Relaxed structures: Fm-3m TiN(100) on P-62m SrAs(10-10)

12 cells of TiN(100) on 2 of SrAs(10-10), with [010] along [1-210]; the film is strained by −1.7% and −2.4% in the plane and +0.9% along its normal. The learned potential PET-MAD placed the film on the substrate, for up to three pairs of terminations. DFT then relaxed up to 6 Å on each side of the interface, with the rest of the substrate held and the rest of the film rigid, and the same atoms of each slab alone.

The interface (48 As, 72 N, 48 Sr and 72 Ti atoms), relaxed in r2SCAN+rVV10:
240
Lattice="0 8.2628 0 -12.4844 0 0 0 0 53.76" pbc="T T F"
As -11.238 0.028 7.149
As -7.496 0.028 7.144
As -4.996 0.028 7.149
As -1.254 0.028 7.144
Sr -9.363 2.33 7.057
Sr -3.121 2.33 7.057
Sr -6.241 5.605 7.285
Sr 0.001 5.605 7.285
As -10.617 4.143 9.343
As -8.106 4.144 9.34
As -4.375 4.143 9.343
As -1.864 4.144 9.34
Sr -9.364 7.087 9.437
Sr -3.122 7.087 9.437
Sr -6.246 1.588 9.497
Sr -0.003 1.588 9.497
Sr -6.242 5.413 11.649
Sr 0 5.413 11.649
As -11.208 0 11.814
As -7.519 0 11.814
As -4.966 0 11.814
As -1.277 0 11.814
Sr -9.363 2.665 11.97
Sr -3.121 2.665 11.97
Sr -9.363 6.796 14.044
Sr -3.121 6.796 14.044
As -11.208 4.131 14.2
As -7.519 4.131 14.2
As -4.966 4.131 14.2
As -1.277 4.131 14.2
Sr -6.242 1.282 14.364
Sr 0 1.282 14.364
As -10.609 0 16.585
As -8.118 0 16.585
As -4.367 0 16.585
As -1.875 0 16.585
Sr -9.363 2.934 16.585
Sr -3.121 2.934 16.585
Sr -6.242 5.699 16.585
Sr 0 5.699 16.585
Sr -6.242 1.282 18.805
Sr 0 1.282 18.805
As -11.208 4.131 18.97
As -7.519 4.131 18.97
As -4.966 4.131 18.97
As -1.277 4.131 18.97
Sr -9.363 6.796 19.125
Sr -3.121 6.796 19.125
Sr -9.363 2.665 21.2
Sr -3.121 2.665 21.2
As -11.208 0 21.355
As -7.519 0 21.355
As -4.966 0 21.355
As -1.277 0 21.355
Sr -6.242 5.413 21.52
Sr 0 5.413 21.52
Sr -6.242 1.568 23.741
Sr 0 1.568 23.741
As -10.609 4.131 23.741
As -8.118 4.131 23.741
As -4.367 4.131 23.741
As -1.875 4.131 23.741
Sr -9.363 7.065 23.741
Sr -3.121 7.065 23.741
Sr -6.242 5.413 25.961
Sr 0 5.413 25.961
As -11.208 0 26.126
As -7.519 0 26.126
As -4.966 0 26.126
As -1.277 0 26.126
Sr -9.363 2.665 26.281
Sr -3.121 2.665 26.281
Sr -9.363 6.796 28.356
Sr -3.121 6.796 28.356
As -11.208 4.131 28.511
As -7.519 4.131 28.511
As -4.966 4.131 28.511
As -1.277 4.131 28.511
Sr -6.242 1.282 28.676
Sr 0 1.282 28.676
Sr -0.002 5.781 30.807
As -10.605 0.025 30.935
As -1.882 0.025 30.935
Sr -9.354 2.924 30.902
Sr -3.135 2.924 30.902
Sr -6.244 5.661 30.87
As -8.091 8.26 30.882
As -4.396 8.259 30.881
Sr -6.243 1.235 33.12
Sr -0.003 1.381 33.135
As -7.538 4.056 33.211
As -4.954 4.058 33.211
As -11.241 4.189 33.171
As -1.254 4.188 33.168
Sr -9.219 6.655 33.275
Sr -3.273 6.659 33.276
Ti -0.012 4.162 35.519
N -10.425 0.021 35.834
N -2.085 0.02 35.834
N -6.255 0.106 35.831
N -0.013 2.097 35.83
Ti -8.29 4.188 35.939
Ti -4.219 4.187 35.938
N -8.361 6.269 35.87
N -4.148 6.269 35.871
N -8.332 2.116 35.966
N -4.178 2.116 35.965
N -0.013 6.203 35.983
Ti -6.254 6.265 36.045
Ti -8.337 0.079 36.114
Ti -4.173 0.078 36.114
Ti -10.402 2.146 36.078
Ti -2.107 2.145 36.077
N -10.416 4.165 36.072
N -6.254 4.207 36.079
N -2.093 4.164 36.071
Ti -0.013 8.257 36.139
Ti -6.255 2.166 36.182
Ti -10.463 6.179 36.158
Ti -2.046 6.179 36.161
Ti -10.418 0.049 38.137
Ti -2.092 0.049 38.137
N -0.013 0.039 38.103
N -8.338 0.054 38.104
Ti -6.255 0.054 38.126
N -4.172 0.053 38.104
N -10.422 2.106 38.089
N -6.255 2.125 38.144
N -2.088 2.106 38.089
Ti -0.013 2.148 38.116
Ti -8.348 2.151 38.148
Ti -4.162 2.151 38.148
N -8.34 4.187 38.095
N -4.17 4.187 38.095
N -0.013 4.167 38.123
N -10.42 6.24 38.136
Ti -8.34 6.223 38.109
Ti -4.17 6.222 38.109
N -2.089 6.24 38.136
N -6.255 6.263 38.069
Ti -10.433 4.165 38.156
Ti -6.255 4.204 38.167
Ti -2.077 4.164 38.156
Ti -0.013 6.187 38.167
Ti -8.34 0.049 40.21
Ti -4.169 0.048 40.21
Ti -0.013 0.048 40.197
Ti -10.42 2.121 40.211
Ti -6.255 2.128 40.227
Ti -2.089 2.121 40.211
Ti -8.335 4.183 40.245
Ti -4.175 4.182 40.245
Ti -10.413 6.235 40.223
Ti -6.255 6.241 40.213
Ti -2.096 6.235 40.223
N -10.416 0.047 40.272
N -2.093 0.047 40.272
N -6.255 0.051 40.269
N -8.335 2.115 40.283
N -4.174 2.115 40.283
N -0.013 2.111 40.272
N -10.419 4.177 40.286
N -6.255 4.188 40.286
N -2.091 4.176 40.286
Ti -0.013 4.172 40.273
N -8.333 6.25 40.271
N -4.177 6.249 40.271
N -0.012 6.239 40.291
Ti -10.416 0.049 42.411
N -8.334 0.048 42.377
Ti -6.254 0.049 42.411
N -4.173 0.048 42.377
Ti -2.093 0.049 42.411
N -0.011 0.048 42.377
N -10.415 2.114 42.377
Ti -8.335 2.115 42.411
N -6.253 2.114 42.377
Ti -4.174 2.115 42.411
N -2.092 2.114 42.377
Ti -0.012 2.115 42.411
Ti -10.416 4.181 42.411
N -8.334 4.179 42.377
Ti -6.254 4.181 42.411
N -4.173 4.179 42.377
Ti -2.093 4.181 42.411
N -0.011 4.179 42.377
N -10.415 6.245 42.377
Ti -8.335 6.246 42.411
N -6.253 6.245 42.377
Ti -4.174 6.246 42.411
N -2.092 6.245 42.377
Ti -0.012 6.246 42.411
N -10.417 0.046 44.523
Ti -8.338 0.046 44.5
N -6.255 0.046 44.523
Ti -4.176 0.046 44.5
N -2.094 0.046 44.523
Ti -0.015 0.046 44.5
Ti -10.418 2.112 44.5
N -8.336 2.112 44.523
Ti -6.257 2.112 44.5
N -4.175 2.112 44.523
Ti -2.096 2.112 44.5
N -0.013 2.112 44.523
N -10.417 4.178 44.523
Ti -8.338 4.178 44.5
N -6.255 4.178 44.523
Ti -4.176 4.178 44.5
N -2.094 4.178 44.523
Ti -0.015 4.178 44.5
Ti -10.418 6.243 44.5
N -8.336 6.243 44.523
Ti -6.257 6.243 44.5
N -4.175 6.243 44.523
Ti -2.096 6.243 44.5
N -0.013 6.243 44.523
Ti -10.416 0.046 46.523
Ti -6.255 0.046 46.523
Ti -2.093 0.046 46.523
Ti -8.336 2.112 46.523
Ti -4.174 2.112 46.523
Ti -0.013 2.112 46.523
Ti -10.416 4.178 46.523
Ti -6.255 4.178 46.523
Ti -2.093 4.178 46.523
Ti -8.336 6.243 46.523
Ti -4.174 6.243 46.523
Ti -0.013 6.243 46.523
N -8.335 0.048 46.73
N -4.174 0.048 46.73
N -0.012 0.048 46.73
N -10.416 2.114 46.73
N -6.254 2.114 46.73
N -2.093 2.114 46.73
N -8.335 4.179 46.73
N -4.174 4.179 46.73
N -0.012 4.179 46.73
N -10.416 6.245 46.73
N -6.254 6.245 46.73
N -2.093 6.245 46.73

The strained slab of Fm-3m TiN(100) alone (72 N and 72 Ti atoms), relaxed in r2SCAN+rVV10:
144
Lattice="0 8.2628 0 -12.4844 0 0 0 0 24" pbc="T T F"
N -10.416 0.053 6.612
N -6.254 0.053 6.612
N -2.093 0.053 6.612
N -8.335 2.118 6.612
N -4.174 2.119 6.612
N -0.012 2.119 6.612
N -10.416 4.184 6.612
N -6.254 4.184 6.612
N -2.093 4.184 6.612
N -8.335 6.25 6.612
N -4.174 6.25 6.612
N -0.012 6.25 6.612
Ti -8.335 0.053 6.797
Ti -4.174 0.053 6.797
Ti -0.012 0.053 6.797
Ti -10.416 2.119 6.797
Ti -6.254 2.119 6.797
Ti -2.093 2.119 6.797
Ti -8.335 4.184 6.797
Ti -4.174 4.184 6.797
Ti -0.012 4.184 6.796
Ti -6.254 6.25 6.797
Ti -2.093 6.25 6.797
Ti -10.416 6.25 6.797
Ti -10.415 0.053 8.831
N -8.335 0.053 8.789
Ti -6.254 0.053 8.832
N -4.173 0.053 8.789
Ti -2.093 0.053 8.831
N -0.012 0.053 8.789
N -10.416 2.119 8.789
Ti -8.335 2.119 8.831
N -6.254 2.119 8.789
Ti -4.173 2.119 8.831
N -2.093 2.119 8.789
Ti -0.012 2.119 8.831
Ti -10.416 4.185 8.832
N -8.335 4.184 8.789
Ti -6.254 4.185 8.831
N -4.173 4.184 8.789
Ti -2.092 4.184 8.832
N -0.012 4.185 8.789
N -10.416 6.25 8.789
Ti -8.335 6.25 8.831
N -6.254 6.25 8.789
Ti -4.173 6.25 8.831
N -2.093 6.25 8.789
Ti -0.012 6.25 8.831
Ti -8.335 0.053 10.892
Ti -4.173 0.053 10.892
Ti -0.012 0.053 10.892
Ti -10.415 2.119 10.892
Ti -6.254 2.119 10.892
Ti -2.092 2.119 10.892
Ti -8.335 4.184 10.892
Ti -4.173 4.184 10.892
Ti -0.012 4.184 10.891
Ti -10.415 6.25 10.892
Ti -6.254 6.25 10.892
Ti -2.092 6.25 10.892
N -10.415 0.053 10.962
N -6.254 0.053 10.962
N -2.093 0.053 10.962
N -8.335 2.119 10.962
N -4.173 2.119 10.962
N -0.012 2.119 10.962
N -10.415 4.185 10.962
N -6.254 4.184 10.962
N -2.092 4.185 10.962
N -8.335 6.25 10.962
N -4.173 6.25 10.962
N -0.012 6.25 10.962
Ti -10.416 0.054 13.084
N -8.334 0.053 13.051
Ti -6.254 0.054 13.084
N -4.173 0.053 13.051
Ti -2.093 0.054 13.084
N -0.011 0.053 13.051
N -10.415 2.119 13.051
Ti -8.335 2.12 13.084
N -6.254 2.119 13.051
Ti -4.174 2.12 13.084
N -2.092 2.119 13.051
Ti -0.012 2.12 13.084
Ti -10.416 4.186 13.084
N -8.334 4.184 13.051
Ti -6.254 4.186 13.084
N -4.173 4.184 13.051
Ti -2.093 4.186 13.084
N -0.011 4.184 13.051
N -10.415 6.25 13.051
Ti -8.335 6.251 13.084
N -6.254 6.25 13.051
Ti -4.174 6.251 13.084
N -2.092 6.25 13.051
Ti -0.012 6.251 13.084
N -10.417 0.051 15.196
Ti -8.338 0.051 15.174
N -6.256 0.051 15.196
Ti -4.176 0.051 15.174
N -2.094 0.051 15.196
Ti -0.015 0.051 15.174
Ti -10.419 2.117 15.174
N -8.336 2.117 15.196
Ti -6.257 2.117 15.174
N -4.175 2.117 15.196
Ti -2.096 2.117 15.174
N -0.013 2.117 15.196
N -10.417 4.183 15.196
Ti -8.338 4.183 15.174
N -6.256 4.183 15.196
Ti -4.176 4.183 15.174
N -2.094 4.183 15.196
Ti -0.015 4.183 15.174
Ti -10.419 6.248 15.174
N -8.336 6.248 15.196
Ti -6.257 6.248 15.174
N -4.175 6.248 15.196
Ti -2.096 6.248 15.174
N -0.013 6.248 15.196
Ti -10.416 0.051 17.197
Ti -6.255 0.051 17.197
Ti -2.094 0.051 17.197
Ti -8.336 2.117 17.197
Ti -4.174 2.117 17.197
Ti -0.013 2.117 17.197
Ti -10.416 4.183 17.197
Ti -6.255 4.183 17.197
Ti -2.094 4.183 17.197
Ti -8.336 6.248 17.197
Ti -4.174 6.248 17.197
Ti -0.013 6.248 17.197
N -8.335 0.053 17.404
N -4.174 0.053 17.404
N -0.012 0.053 17.404
N -10.416 2.119 17.404
N -6.255 2.119 17.404
N -2.093 2.119 17.404
N -8.335 4.184 17.404
N -4.174 4.184 17.404
N -0.012 4.184 17.404
N -10.416 6.25 17.404
N -6.255 6.25 17.404
N -2.093 6.25 17.404
